Computed properties of Ca3TaCAs2 (P-6m2)

This crystal was modelled from Ca3TiCAs2 (P-6m2; itself a randomly generated crystal) by replacing Ti by Ta.

Method
Structure relaxed by PBEsol in the program VASP. Relaxed separately: the machine-learned potential MACE-MPA-0.

Computing times, on virtual CPUs of a shared server
Method | k-points | One run
PBEsol (VASP) | 11×11×3 | 2.6 min on 1 CPU
rSCAN (VASP) | 11×11×3 | 8.4 min on 1 CPU
MACE-MPA-0 | n/a | under 1 s on 1 CPU
One run is the wall time to compute the 7-atom cell from scratch, at fixed geometry with those k-points, plus any analysis of its bands, orbitals and charges, which differs between methods.

A machine-learned potential finds that this structure, once disturbed, distorts and gains at least 168 meV per atom. The density of states is a broadened average over interpolated bands, and can be 20% or more from the value at the Fermi level itself. The formation energy's elemental references include diamond-cubic C.

Structure
{"space_group": "P-6m2 (No. 187)", "abc_angstrom": [3.655, 3.655, 13.421], "angles": [90, 90, 120], "sites": [["C", "1e", 0.6667, 0.3333, 0], ["Ca", "2i", 0.6667, 0.3333, 0.2016], ["Ca", "1d", 0.3333, 0.6667, 0.5], ["Ta", "1a", 0, 0, 0], ["As", "2g", 0, 0, 0.3483]]}

Properties
Property | PBEsol | MACE-MPA-0
Formation energy (eV/atom) | −0.340 | −0.318
Volume per atom (Å³) | 22.18 | 22.75
Density of states at E_F (states/eV per atom) | 0.57 | n/a

It has no band gap in PBEsol, and the states at the Fermi level are mainly As p and Ta d.

Stability
At 0 K, MACE-MPA-0 finds it unstable against strain.